Relaxed point defects in TiPt2Li (Fm-3m)

Each is one defect in a periodic cell, named by the atoms that it adds and removes. Nearby atoms may have rearranged, and its site needn't be the most stable one. Unless it was free, the lattice is the bulk crystal's, which may come from another functional.

One Li vacancy (Li15Pt32Ti16), relaxed in r2SCAN:
63
Lattice="-6.1184 6.1184 -6.1184 6.1184 6.1184 -6.1184 6.1184 -6.1184 -6.1184" pbc="T T T"
Pt 1.531 1.531 -13.764
Pt 4.587 1.531 -13.764
Pt 1.531 4.587 -13.764
Pt 4.587 4.587 -13.764
Li 3.059 0.001 -12.236
Li 0.001 3.059 -12.236
Ti 3.059 3.059 -12.214
Li 6.117 3.059 -12.236
Li 3.059 6.117 -12.236
Pt 1.531 -1.527 -10.705
Pt 4.587 -1.527 -10.705
Pt -1.527 1.531 -10.705
Pt 1.543 1.543 -10.694
Pt 4.575 1.543 -10.694
Pt 7.645 1.531 -10.705
Pt -1.527 4.587 -10.705
Pt 1.543 4.575 -10.694
Pt 4.575 4.575 -10.694
Pt 7.645 4.587 -10.705
Pt 1.531 7.645 -10.705
Pt 4.587 7.645 -10.705
Li 0.001 0.001 -9.178
Ti 3.059 0.023 -9.178
Li 6.117 0.001 -9.178
Ti 9.178 0 -9.178
Ti 0.023 3.059 -9.178
Ti 6.096 3.059 -9.178
Li 0.001 6.117 -9.178
Ti 3.059 6.096 -9.178
Li 6.117 6.117 -9.178
Ti 0 9.178 -9.178
Pt 1.543 1.543 -7.661
Pt 4.575 1.543 -7.661
Pt 1.543 4.575 -7.661
Pt 4.575 4.575 -7.661
Pt 1.531 -1.527 -7.65
Pt 4.587 -1.527 -7.65
Pt -1.527 1.531 -7.65
Pt 7.645 1.531 -7.65
Pt -1.527 4.587 -7.65
Pt 7.645 4.587 -7.65
Pt 1.531 7.645 -7.65
Pt 4.587 7.645 -7.65
Ti 3.059 -3.059 -6.118
Ti 0 0 -6.118
Li 3.059 0.001 -6.119
Ti 6.118 0 -6.118
Ti -3.059 3.059 -6.118
Li 0.001 3.059 -6.119
Ti 3.059 3.059 -6.141
Li 6.117 3.059 -6.119
Ti 0 6.118 -6.118
Li 3.059 6.117 -6.119
Pt 1.531 1.531 -4.591
Pt 4.587 1.531 -4.591
Pt 1.531 4.587 -4.591
Pt 4.587 4.587 -4.591
Li 3.059 -3.059 -3.059
Ti 3.059 0 -3.059
Li -3.059 3.059 -3.059
Ti 0 3.059 -3.059
Li 3.059 3.059 -3.059
Ti 0 0 0

One Ti vacancy (Li16Pt32Ti15), relaxed in r2SCAN:
63
Lattice="-6.1184 6.1184 -6.1184 6.1184 6.1184 -6.1184 6.1184 -6.1184 -6.1184" pbc="T T T"
Pt 4.587 4.587 -13.761
Ti 3.027 3.027 -12.237
Li 6.118 3.059 -12.237
Li 3.059 6.118 -12.237
Pt 1.486 1.486 -10.751
Pt 4.594 1.531 -10.706
Pt 7.643 1.531 -10.706
Pt 1.531 4.594 -10.706
Pt 4.587 4.587 -10.713
Pt 1.531 7.643 -10.706
Li 0 0 -9.175
Ti 3.027 0 -9.21
Li 6.118 0 -9.178
Ti 9.21 0 -9.21
Ti 0 3.027 -9.21
Li 3.059 3.059 -9.178
Li 0 6.118 -9.178
Ti 0 9.21 -9.21
Ti 6.118 3.092 -9.145
Ti 3.092 6.118 -9.145
Pt 1.531 -1.531 -7.643
Pt 4.587 -1.524 -7.649
Pt 7.649 -1.524 -7.649
Pt -1.531 1.531 -7.643
Pt 1.531 1.531 -7.643
Pt 4.587 1.524 -7.649
Pt 7.649 1.524 -7.649
Pt -1.524 4.587 -7.649
Pt 1.524 4.587 -7.649
Pt 4.632 4.632 -7.605
Pt -1.524 7.649 -7.649
Pt 1.524 7.649 -7.649
Ti 3.092 -3.092 -6.118
Li 6.118 -3.057 -6.118
Ti 0 0 -6.118
Li 3.059 0 -6.118
Ti 6.118 0 -6.118
Ti -3.092 3.092 -6.118
Li 0 3.059 -6.118
Ti 3.092 3.092 -6.118
Li 6.118 3.057 -6.118
Li -3.057 6.118 -6.118
Ti 0 6.118 -6.118
Li 3.057 6.118 -6.118
Pt 4.632 -4.632 -4.632
Pt 1.531 -1.531 -4.594
Pt 4.587 -1.524 -4.587
Pt -1.531 1.531 -4.594
Pt 1.531 1.531 -4.594
Pt 4.587 1.524 -4.587
Pt -4.632 4.632 -4.632
Pt -1.524 4.587 -4.587
Pt 1.524 4.587 -4.587
Pt 4.632 4.632 -4.632
Li 3.059 -3.059 -3.059
Li 0 0 -3.061
Li -3.059 3.059 -3.059
Li 3.059 3.059 -3.059
Ti 3.027 0 -3.027
Ti 0 3.027 -3.027
Pt 1.486 -1.486 -1.486
Pt -1.486 1.486 -1.486
Pt 1.486 1.486 -1.486

One Pt vacancy (Li16Pt31Ti16), relaxed in r2SCAN:
63
Lattice="-6.1184 6.1184 -6.1184 6.1184 6.1184 -6.1184 6.1184 -6.1184 -6.1184" pbc="T T T"
Pt 4.602 4.602 -16.814
Ti 6.107 3.056 -15.284
Ti 3.056 6.107 -15.284
Pt 4.541 4.541 -13.719
Li 3.04 0.019 -12.218
Ti 0.078 0.078 -12.159
Li 0.019 3.04 -12.218
Ti 2.981 2.981 -12.159
Li 6.119 3.06 -12.237
Li 3.06 6.119 -12.237
Ti 6.107 6.107 -12.234
Pt 4.61 1.53 -10.707
Pt 7.648 1.53 -10.707
Pt 10.686 1.53 -10.707
Pt 1.53 4.61 -10.707
Pt 4.576 4.576 -10.695
Pt 1.53 7.648 -10.707
Pt 1.53 10.686 -10.707
Ti 2.981 0.078 -9.256
Ti 0.078 2.981 -9.256
Ti 6.107 -3.047 -9.181
Li 0.019 0.019 -9.197
Li 6.119 -0.001 -9.177
Li 3.04 3.04 -9.197
Ti 6.121 3.071 -9.166
Ti -3.047 6.107 -9.181
Li -0.001 6.119 -9.177
Ti 3.071 6.121 -9.166
Li 6.118 6.118 -9.178
Pt 1.518 -1.517 -7.661
Pt 4.541 -1.482 -7.695
Pt -1.517 1.518 -7.661
Pt 4.576 1.542 -7.661
Pt -1.482 4.541 -7.695
Pt 1.542 4.576 -7.661
Pt 4.602 -4.577 -7.635
Pt 7.636 -1.543 -7.635
Pt 1.53 1.53 -7.627
Pt 7.648 1.53 -7.648
Pt -4.577 4.602 -7.635
Pt 4.636 4.636 -7.601
Pt -1.543 7.636 -7.635
Pt 1.53 7.648 -7.648
Ti 3.056 -3.047 -6.13
Li 3.06 -0.001 -6.118
Ti 6.107 0.003 -6.13
Ti -3.047 3.056 -6.13
Li -0.001 3.06 -6.118
Ti 3.071 3.071 -6.115
Li 6.118 3.059 -6.119
Ti 0.003 6.107 -6.13
Li 3.059 6.118 -6.119
Pt 1.53 -1.53 -4.589
Pt 4.602 -1.543 -4.601
Pt -1.53 1.53 -4.589
Pt 1.53 1.53 -4.589
Pt 4.589 1.53 -4.589
Pt -1.543 4.602 -4.601
Pt 1.53 4.589 -4.589
Li 3.059 -3.059 -3.059
Li -3.059 3.059 -3.059
Li 3.06 3.06 -3.059
Pt 1.53 1.53 -1.551
